Relaxed surfaces of Zn3Be2Te5 (C2)

Miller indices refer to the conventional cell with roughly a = 13.3 Å, b = 5.9 Å, c = 9.4 Å, beta = 135.0°. A slab's termination, or an adsorbate's site, needn't be the most stable one. Unless it was free, the lattice is the bulk crystal's, which may come from another functional.

A (30-1) slab (10 Be, 25 Te and 15 Zn atoms), relaxed in r2SCAN:
50
Lattice="5.9366 0 0 0 20.9548 0 0 0 22.8626" pbc="T T F"
Te 4.51 2.198 7.008
Te 4.511 6.13 7.028
Te 4.555 14.812 7.008
Te 4.247 10.486 7.145
Te 4.375 18.734 7.233
Zn 5.595 8.364 7.733
Zn 5.609 12.584 7.745
Zn 5.607 20.939 7.744
Be 5.617 4.162 7.762
Be 5.626 16.789 7.797
Zn 3.113 14.665 9.217
Zn 3.116 2.131 9.25
Zn 3.115 6.221 9.264
Te 1.696 8.453 9.323
Be 3.082 10.495 9.303
Te 1.569 16.827 9.26
Be 3.052 18.799 9.297
Te 1.703 20.847 9.328
Te 1.424 4.178 9.383
Te 1.615 12.482 9.444
Te 4.543 10.537 11.34
Te 4.62 2.17 11.448
Zn 0.117 8.352 11.431
Be 0.101 12.518 11.4
Te 4.62 14.534 11.415
Zn 0.09 16.767 11.447
Te 4.352 18.83 11.431
Zn 0.09 20.892 11.416
Be 0.101 4.186 11.463
Te 4.543 6.167 11.523
Te 1.615 4.223 13.418
Te 1.696 8.251 13.54
Te 1.424 12.527 13.48
Te 1.703 16.812 13.535
Zn 3.113 2.039 13.645
Be 3.082 6.21 13.56
Zn 3.115 10.483 13.599
Zn 3.116 14.574 13.613
Be 3.052 18.86 13.565
Te 1.569 20.832 13.602
Zn 5.609 4.12 15.117
Zn 5.595 8.34 15.13
Be 5.617 12.542 15.101
Zn 5.607 16.721 15.119
Be 5.626 20.871 15.066
Te 4.375 18.925 15.63
Te 4.247 6.218 15.717
Te 4.511 10.575 15.834
Te 4.555 1.892 15.854
Te 4.51 14.506 15.855

A (10-2) slab (10 Be, 25 Te and 15 Zn atoms), relaxed in r2SCAN:
50
Lattice="5.9366 0 0 0 20.9262 0 0 0 22.8422" pbc="T T F"
Te 1.551 6.286 6.931
Te 1.463 1.925 7.019
Te 1.655 10.543 7.131
Te 1.307 18.842 7.085
Te 1.535 14.861 7.19
Zn 0.344 4.143 7.685
Zn 0.336 8.414 7.718
Be 0.308 20.899 7.748
Zn 0.327 12.657 7.769
Be 0.301 16.804 7.801
Be 2.869 14.703 9.244
Zn 2.856 18.838 9.217
Te 4.43 0.023 9.266
Zn 2.817 2.122 9.278
Zn 2.787 6.357 9.263
Be 2.84 10.519 9.273
Te 4.177 12.608 9.304
Te 4.364 16.674 9.257
Te 4.39 4.242 9.437
Te 4.319 8.528 9.411
Te 1.384 10.404 11.31
Te 1.521 14.694 11.324
Te 1.195 6.337 11.421
Be 5.792 8.431 11.386
Zn 5.845 12.602 11.354
Zn 5.877 16.8 11.421
Zn 5.845 0.073 11.488
Te 1.384 2.27 11.532
Be 5.792 4.244 11.456
Te 1.521 18.907 11.518
Te 4.319 4.147 13.431
Te 4.39 8.433 13.406
Te 4.177 0.066 13.538
Be 2.84 2.156 13.569
Zn 2.787 6.318 13.58
Zn 2.817 10.553 13.564
Te 4.43 12.652 13.576
Zn 2.856 14.763 13.625
Te 4.364 16.927 13.585
Be 2.869 18.898 13.598
Be 0.301 16.797 15.042
Zn 0.327 0.017 15.073
Zn 0.336 4.261 15.124
Be 0.308 12.702 15.094
Zn 0.344 8.531 15.157
Te 1.655 2.132 15.712
Te 1.535 18.74 15.653
Te 1.463 10.75 15.823
Te 1.307 14.759 15.757
Te 1.551 6.389 15.911

A (42-3) slab (10 Be, 25 Te and 15 Zn atoms), relaxed in r2SCAN with the first 10 atoms held:
50
Lattice="7.273 0 0 -2.4858 17.1032 0 0 0 22.8732" pbc="T T F"
Te 2.303 16.165 11.315
Te -0.11 2.682 11.429
Zn 2.423 3.443 11.443
Zn 4.882 6.845 11.434
Be 0 10.284 11.419
Zn 7.238 0.043 11.456
Te 4.956 9.478 11.468
Te 0.075 12.754 11.456
Be 2.354 13.697 11.458
Te 2.364 6.074 11.558
Te -0.22 12.683 6.996
Te 2.487 6.175 7.07
Te 4.861 9.354 7.123
Te 2.146 16.385 7.119
Te -0.174 2.77 7.183
Zn 1.935 13.891 7.733
Zn 6.919 0.274 7.761
Zn 2.146 3.72 7.767
Be 4.557 7.082 7.793
Be -0.398 10.445 7.786
Be 6.046 3.415 9.301
Te 6.006 5.891 9.257
Zn 1.212 6.849 9.282
Zn 3.641 10.258 9.285
Zn -1.181 13.635 9.266
Be 1.194 17.096 9.262
Te 3.758 2.479 9.361
Te 1.098 9.488 9.371
Te -1.128 16.287 9.351
Te 3.563 12.885 9.469
Te 1.152 9.332 13.398
Te 3.534 12.927 13.495
Te 3.775 2.627 13.554
Be 6.092 3.44 13.561
Te 6.166 5.919 13.561
Be 1.178 6.857 13.601
Zn 3.626 10.27 13.645
Zn -1.187 13.683 13.634
Te -1.269 16.324 13.619
Zn 1.262 17.097 13.597
Be 6.925 0.228 15.077
Zn 2.024 3.699 15.115
Zn 4.511 7.13 15.148
Zn -0.298 10.569 15.15
Be 2.126 13.985 15.094
Te -0.216 2.544 15.635
Te 2.183 6.192 15.732
Te 2.449 16.24 15.794
Te 4.732 9.571 15.934
Te 0.083 13.018 15.859

A (221) slab (10 Be, 25 Te and 15 Zn atoms), relaxed in r2SCAN with the first 10 atoms held:
50
Lattice="7.2406 0 0 -2.3143 17.1186 0 0 0 22.9139" pbc="T T F"
Te 0.149 12.943 11.33
Te 2.374 5.919 11.355
Zn 4.858 6.809 11.425
Be 2.51 13.671 11.439
Zn 0 0.001 11.458
Be 2.423 3.456 11.469
Zn 0.066 10.307 11.495
Te 2.487 16.124 11.473
Te 0.091 2.642 11.561
Te 4.822 9.441 11.583
Te 4.733 9.335 7.023
Te 2.553 16.423 6.998
Te -0.093 2.468 7.06
Te 2.415 6.17 7.218
Te -0.132 12.974 7.182
Be 6.933 0.201 7.761
Zn 2.073 3.672 7.763
Be 4.547 7.093 7.791
Zn -0.321 10.468 7.75
Zn 2.172 13.993 7.76
Te 6.15 6.062 9.227
Zn 6.116 3.404 9.307
Be 1.267 6.83 9.286
Zn 3.728 10.23 9.294
Be -1.126 13.708 9.3
Te -1.157 16.188 9.27
Zn 1.345 17.067 9.255
Te 1.267 9.28 9.396
Te 3.61 2.574 9.511
Te 3.779 12.882 9.455
Te 3.714 2.658 13.425
Te 3.65 12.759 13.417
Be 6.073 3.393 13.585
Te 6.084 5.853 13.558
Be 3.682 10.307 13.615
Zn -1.092 13.63 13.603
Zn 3.674 0.019 13.675
Zn 1.308 6.811 13.657
Te 1.346 9.479 13.665
Te -1.143 16.279 13.679
Be 6.876 0.242 15.13
Be -0.232 10.538 15.101
Zn 2.076 3.659 15.162
Zn 4.532 7.126 15.183
Zn 2.167 13.926 15.186
Te -0.206 2.554 15.682
Te 4.867 9.642 15.662
Te -0.04 12.775 15.869
Te 2.543 16.379 15.909
Te 2.324 6.083 15.986
